Relaxed crystal structures

CaSn2P2 (P63/mmc), relaxed in r2SCAN+rVV10:
{"group": "P6_3/mmc", "cell": {"a": 3.918, "c": 21.569}, "sites": [["Ca", "2a", 0, 0, 0], ["Sn", "4f", "1/3", "2/3", 0.1502], ["P", "4f", "1/3", "2/3", 0.5846]]}
